Relaxed structures from a DFT study of Ti(N(CH3)2)Cl2 adsorbed on Si/Ti-terminated C54-TiSi2(131) (axes a < b < c)

They can include metastable forms and reference structures, such as a clean host or a free molecule. Learned potentials proposed many of the starting structures, and made any amorphous part.

A slab (C2Cl2H6NSi48Ti25), relaxed in rev-vdW-DF2 with the first 36 atoms held:
84
Lattice="11.2998 0 0 -0.3276 9.7828 0 0 0 25" pbc="T T F"
Ti 2.534 0.134 6.02
Si -0.004 1.211 6
Si 8.731 2.317 6.04
Ti 6.192 3.394 6.02
Si 3.653 4.472 6
Si 1.088 5.578 6.04
Ti 9.849 6.655 6.02
Si 7.311 7.733 6
Si 4.746 8.839 6.04
Si 6.667 0.95 6.575
Si 4.103 2.057 6.615
Ti 1.564 3.134 6.596
Si 10.325 4.211 6.575
Si 7.76 5.317 6.615
Ti 5.221 6.395 6.596
Si 2.682 7.472 6.575
Si 0.117 8.578 6.615
Ti 8.879 9.656 6.596
Si 4.083 0.167 8.302
Si 1.518 1.274 8.342
Ti 10.279 2.351 8.322
Si 7.74 3.428 8.302
Si 5.175 4.535 8.342
Ti 2.636 5.612 8.322
Si 0.098 6.689 8.302
Si 8.832 7.796 8.342
Ti 6.294 8.873 8.322
Si 8.189 1.013 8.918
Ti 5.651 2.09 8.898
Si 3.112 3.168 8.878
Si 0.547 4.274 8.918
Ti 9.308 5.351 8.898
Si 6.769 6.428 8.878
Si 4.204 7.535 8.918
Ti 1.666 8.612 8.898
Si 10.427 9.69 8.878
Si 0.505 2.394 10.626
Si 4.175 5.644 10.618
Si 7.838 8.902 10.613
Si 5.609 0.242 10.656
Ti 3.042 1.337 10.697
Si 9.248 3.521 10.685
Ti 6.713 4.589 10.658
Si 1.609 6.785 10.69
Ti 10.36 7.853 10.683
Ti 9.722 1.04 11.191
Si 7.219 2.142 11.193
Ti 2.09 4.3 11.219
Si 10.886 5.409 11.176
Ti 5.756 7.555 11.189
Si 3.244 8.675 11.2
Si 0.949 0.001 11.279
Si 4.629 3.249 11.303
Si 8.265 6.518 11.279
Ti 7.142 0.252 12.861
Si 4.681 1.285 12.91
Ti 10.773 3.548 12.893
Si 8.326 4.535 12.883
Ti 3.147 6.809 12.891
Si 0.698 7.831 12.922
Si 1.986 2.494 13.038
Si 5.64 5.74 12.976
Si 9.295 8.998 12.983
Ti 9.863 6.523 13.444
Ti 2.561 0.053 13.543
Si 11.213 1.068 13.459
Si 8.761 2.065 13.51
Si 3.615 4.358 13.492
Si 1.058 5.404 13.493
Si 7.281 7.557 13.496
Si 4.816 8.58 13.501
Ti 6.187 3.221 13.608
Ti 3.766 2.476 15.242
N 5.768 2.822 15.628
H 5.911 0.702 15.83
H 5.847 4.946 15.849
Cl 2.824 0.357 15.896
C 6.234 1.619 16.349
H 7.338 1.597 16.386
C 6.181 4.036 16.37
H 7.281 4.066 16.47
Cl 2.821 3.709 16.858
H 5.846 1.604 17.385
H 5.733 4.044 17.379

A slab (C2Cl2H6NSi48Ti25), relaxed in rev-vdW-DF2 with the first 36 atoms held:
84
Lattice="11.2998 0 0 -0.3276 9.7828 0 0 0 25" pbc="T T F"
Ti 2.534 0.134 6.02
Si -0.004 1.211 6
Si 8.731 2.317 6.04
Ti 6.192 3.394 6.02
Si 3.653 4.472 6
Si 1.088 5.578 6.04
Ti 9.849 6.655 6.02
Si 7.311 7.733 6
Si 4.746 8.839 6.04
Si 6.667 0.95 6.575
Si 4.103 2.057 6.615
Ti 1.564 3.134 6.596
Si 10.325 4.211 6.575
Si 7.76 5.317 6.615
Ti 5.221 6.395 6.596
Si 2.682 7.472 6.575
Si 0.117 8.578 6.615
Ti 8.879 9.656 6.596
Si 4.083 0.167 8.302
Si 1.518 1.274 8.342
Ti 10.279 2.351 8.322
Si 7.74 3.428 8.302
Si 5.175 4.535 8.342
Ti 2.636 5.612 8.322
Si 0.098 6.689 8.302
Si 8.832 7.796 8.342
Ti 6.294 8.873 8.322
Si 8.189 1.013 8.918
Ti 5.651 2.09 8.898
Si 3.112 3.168 8.878
Si 0.547 4.274 8.918
Ti 9.308 5.351 8.898
Si 6.769 6.428 8.878
Si 4.204 7.535 8.918
Ti 1.666 8.612 8.898
Si 10.427 9.69 8.878
Si 0.505 2.394 10.622
Si 4.175 5.643 10.618
Si 7.834 8.903 10.616
Si 5.607 0.245 10.665
Ti 3.042 1.338 10.7
Si 9.249 3.521 10.684
Ti 6.713 4.591 10.662
Si 1.611 6.786 10.689
Ti 10.36 7.853 10.683
Ti 9.726 1.038 11.186
Si 7.223 2.142 11.19
Ti 2.088 4.3 11.212
Si 10.884 5.41 11.171
Ti 5.753 7.551 11.194
Si 3.243 8.677 11.2
Si 0.95 0.001 11.279
Si 4.632 3.25 11.305
Si 8.266 6.518 11.279
Ti 7.141 0.26 12.868
Si 4.683 1.289 12.919
Ti 10.778 3.548 12.885
Si 8.329 4.535 12.887
Ti 3.153 6.812 12.89
Si 0.699 7.833 12.929
Si 1.983 2.486 13.035
Si 5.65 5.734 12.994
Si 9.293 8.998 12.98
Ti 9.865 6.524 13.442
Ti 2.563 0.048 13.545
Si 11.21 1.066 13.459
Si 8.763 2.07 13.505
Si 3.6 4.359 13.474
Si 1.061 5.41 13.48
Si 7.279 7.567 13.494
Si 4.814 8.591 13.506
Ti 6.197 3.231 13.572
Ti 3.603 2.513 15.275
Cl 2.841 0.329 15.918
Cl 5.857 2.932 15.942
H 0.915 2.383 16.392
H 0.601 4.137 16.429
N 2.647 3.602 16.501
H 2.496 5.71 16.569
C 1.254 3.335 16.825
H 4.147 5.066 16.783
C 3.09 4.887 17.017
H 1.119 3.287 17.922
H 2.958 4.925 18.114

A slab (C2Cl2H6NSi48Ti25), relaxed in rev-vdW-DF2 with the first 36 atoms held:
84
Lattice="11.2998 0 0 -0.3276 9.7828 0 0 0 25" pbc="T T F"
Ti 2.534 0.134 6.02
Si -0.004 1.211 6
Si 8.731 2.317 6.04
Ti 6.192 3.394 6.02
Si 3.653 4.472 6
Si 1.088 5.578 6.04
Ti 9.849 6.655 6.02
Si 7.311 7.733 6
Si 4.746 8.839 6.04
Si 6.667 0.95 6.575
Si 4.103 2.057 6.615
Ti 1.564 3.134 6.596
Si 10.325 4.211 6.575
Si 7.76 5.317 6.615
Ti 5.221 6.395 6.596
Si 2.682 7.472 6.575
Si 0.117 8.578 6.615
Ti 8.879 9.656 6.596
Si 4.083 0.167 8.302
Si 1.518 1.274 8.342
Ti 10.279 2.351 8.322
Si 7.74 3.428 8.302
Si 5.175 4.535 8.342
Ti 2.636 5.612 8.322
Si 0.098 6.689 8.302
Si 8.832 7.796 8.342
Ti 6.294 8.873 8.322
Si 8.189 1.013 8.918
Ti 5.651 2.09 8.898
Si 3.112 3.168 8.878
Si 0.547 4.274 8.918
Ti 9.308 5.351 8.898
Si 6.769 6.428 8.878
Si 4.204 7.535 8.918
Ti 1.666 8.612 8.898
Si 10.427 9.69 8.878
Si 0.506 2.394 10.625
Si 4.173 5.644 10.618
Si 7.837 8.902 10.613
Si 5.61 0.244 10.657
Ti 3.043 1.338 10.696
Si 9.246 3.521 10.684
Ti 6.711 4.587 10.665
Si 1.607 6.784 10.689
Ti 10.36 7.853 10.682
Ti 9.721 1.04 11.19
Si 7.216 2.143 11.201
Ti 2.09 4.301 11.22
Si 10.884 5.409 11.174
Ti 5.756 7.556 11.186
Si 3.245 8.675 11.199
Si 0.95 0.001 11.277
Si 4.623 3.252 11.311
Si 8.264 6.519 11.28
Ti 7.143 0.248 12.864
Si 4.679 1.278 12.898
Ti 10.775 3.548 12.888
Si 8.336 4.531 12.879
Ti 3.143 6.807 12.889
Si 0.697 7.829 12.917
Si 1.986 2.495 13.038
Si 5.623 5.745 12.968
Si 9.293 8.998 12.982
Ti 9.864 6.522 13.442
Ti 2.558 0.051 13.541
Si 11.211 1.069 13.456
Si 8.768 2.063 13.514
Si 3.613 4.361 13.518
Si 1.06 5.401 13.494
Si 7.278 7.55 13.501
Si 4.813 8.576 13.5
Ti 6.185 3.225 13.629
Ti 3.761 2.451 15.234
H 6.516 4.634 15.284
N 5.782 2.641 15.591
Cl 2.768 0.356 15.896
H 5.778 0.541 15.904
C 6.382 3.876 16.107
H 7.309 1.349 16.301
C 6.209 1.452 16.348
H 7.381 3.683 16.53
H 5.739 4.384 16.845
Cl 2.967 3.702 16.922
H 5.896 1.519 17.406

A slab (C2Cl2H6NSi48Ti25), relaxed in rev-vdW-DF2 with the first 36 atoms held:
84
Lattice="11.2998 0 0 -0.3276 9.7828 0 0 0 25" pbc="T T F"
Ti 2.534 0.134 6.02
Si -0.004 1.211 6
Si 8.731 2.317 6.04
Ti 6.192 3.394 6.02
Si 3.653 4.472 6
Si 1.088 5.578 6.04
Ti 9.849 6.655 6.02
Si 7.311 7.733 6
Si 4.746 8.839 6.04
Si 6.667 0.95 6.575
Si 4.103 2.057 6.615
Ti 1.564 3.134 6.596
Si 10.325 4.211 6.575
Si 7.76 5.317 6.615
Ti 5.221 6.395 6.596
Si 2.682 7.472 6.575
Si 0.117 8.578 6.615
Ti 8.879 9.656 6.596
Si 4.083 0.167 8.302
Si 1.518 1.274 8.342
Ti 10.279 2.351 8.322
Si 7.74 3.428 8.302
Si 5.175 4.535 8.342
Ti 2.636 5.612 8.322
Si 0.098 6.689 8.302
Si 8.832 7.796 8.342
Ti 6.294 8.873 8.322
Si 8.189 1.013 8.918
Ti 5.651 2.09 8.898
Si 3.112 3.168 8.878
Si 0.547 4.274 8.918
Ti 9.308 5.351 8.898
Si 6.769 6.428 8.878
Si 4.204 7.535 8.918
Ti 1.666 8.612 8.898
Si 10.427 9.69 8.878
Si 0.516 2.38 10.62
Si 4.178 5.637 10.612
Si 7.819 8.917 10.621
Si 5.592 0.261 10.686
Ti 3.056 1.33 10.661
Si 9.253 3.524 10.693
Ti 6.705 4.592 10.683
Si 1.624 6.761 10.654
Ti 10.359 7.861 10.696
Ti 9.731 1.037 11.219
Si 7.229 2.151 11.174
Ti 2.095 4.289 11.192
Si 10.882 5.418 11.208
Ti 5.737 7.558 11.181
Si 3.239 8.663 11.188
Si 4.609 3.257 11.281
Si 8.269 6.519 11.27
Si 0.645 9.774 11.307
Ti 7.117 0.29 12.888
Si 4.673 1.273 12.885
Ti 10.792 3.542 12.893
Si 8.342 4.581 12.942
Ti 3.158 6.777 12.859
Si 0.703 7.816 12.93
Si 1.991 2.469 12.986
Si 5.635 5.732 12.976
Si 9.291 9.011 13.041
Ti 6.207 3.265 13.446
Si 7.212 7.598 13.418
Si 11.24 1.084 13.492
Si 8.698 2.152 13.485
Si 3.617 4.305 13.498
Si 1.147 5.334 13.473
Si 4.768 8.594 13.509
Ti 9.895 6.586 13.6
Ti 2.214 9.76 13.567
Ti 10.946 8.901 15.241
N 10.222 6.988 15.642
H 1.028 6.735 15.942
H 8.118 7.221 15.928
Cl 1.855 9.562 15.93
C 0.07 6.504 16.439
C 8.984 6.761 16.424
H 0.036 5.405 16.548
H 8.795 5.679 16.536
Cl 10.015 0.212 16.743
H 0.066 6.954 17.449
H 9.078 7.212 17.427

A slab (C2Cl2H6NSi48Ti25), relaxed in rev-vdW-DF2 with the first 36 atoms held:
84
Lattice="11.2998 0 0 -0.3276 9.7828 0 0 0 25" pbc="T T F"
Ti 2.534 0.134 6.02
Si -0.004 1.211 6
Si 8.731 2.317 6.04
Ti 6.192 3.394 6.02
Si 3.653 4.472 6
Si 1.088 5.578 6.04
Ti 9.849 6.655 6.02
Si 7.311 7.733 6
Si 4.746 8.839 6.04
Si 6.667 0.95 6.575
Si 4.103 2.057 6.615
Ti 1.564 3.134 6.596
Si 10.325 4.211 6.575
Si 7.76 5.317 6.615
Ti 5.221 6.395 6.596
Si 2.682 7.472 6.575
Si 0.117 8.578 6.615
Ti 8.879 9.656 6.596
Si 4.083 0.167 8.302
Si 1.518 1.274 8.342
Ti 10.279 2.351 8.322
Si 7.74 3.428 8.302
Si 5.175 4.535 8.342
Ti 2.636 5.612 8.322
Si 0.098 6.689 8.302
Si 8.832 7.796 8.342
Ti 6.294 8.873 8.322
Si 8.189 1.013 8.918
Ti 5.651 2.09 8.898
Si 3.112 3.168 8.878
Si 0.547 4.274 8.918
Ti 9.308 5.351 8.898
Si 6.769 6.428 8.878
Si 4.204 7.535 8.918
Ti 1.666 8.612 8.898
Si 10.427 9.69 8.878
Si 0.524 2.4 10.602
Si 4.18 5.646 10.644
Si 7.832 8.912 10.622
Si 5.596 0.247 10.682
Ti 3.054 1.313 10.661
Si 9.24 3.523 10.684
Ti 6.718 4.591 10.669
Si 1.631 6.758 10.681
Ti 10.367 7.858 10.664
Ti 9.726 1.058 11.176
Si 7.225 2.144 11.17
Si 4.635 3.232 11.229
Si 10.869 5.416 11.192
Ti 5.761 7.557 11.196
Si 3.233 8.647 11.211
Si 0.955 0.031 11.253
Ti 2.093 4.295 11.295
Si 8.271 6.528 11.301
Si 0.65 7.875 12.775
Ti 7.128 0.284 12.873
Si 4.668 1.262 12.934
Ti 10.778 3.493 12.851
Si 8.346 4.555 12.922
Si 9.263 9.007 12.939
Si 1.938 2.383 12.978
Si 5.69 5.726 12.962
Ti 3.152 6.766 13.005
Ti 6.225 3.241 13.438
Si 3.772 4.144 13.356
Si 0.992 5.373 13.423
Si 11.154 1.047 13.473
Si 8.74 2.107 13.522
Si 7.255 7.603 13.514
Si 4.784 8.633 13.47
Ti 9.875 6.572 13.59
Ti 2.2 9.748 13.566
Ti 1.044 7.234 15.11
Cl 3.159 6.36 15.645
N 10.335 6.927 15.635
H 10.082 9.037 15.824
H 10.342 4.808 15.899
Cl 1.791 9.415 15.912
C 10.032 5.718 16.433
H 8.721 8.067 16.438
C 9.823 8.113 16.359
H 8.948 5.655 16.64
H 10.557 5.74 17.408
H 10.239 8.162 17.383
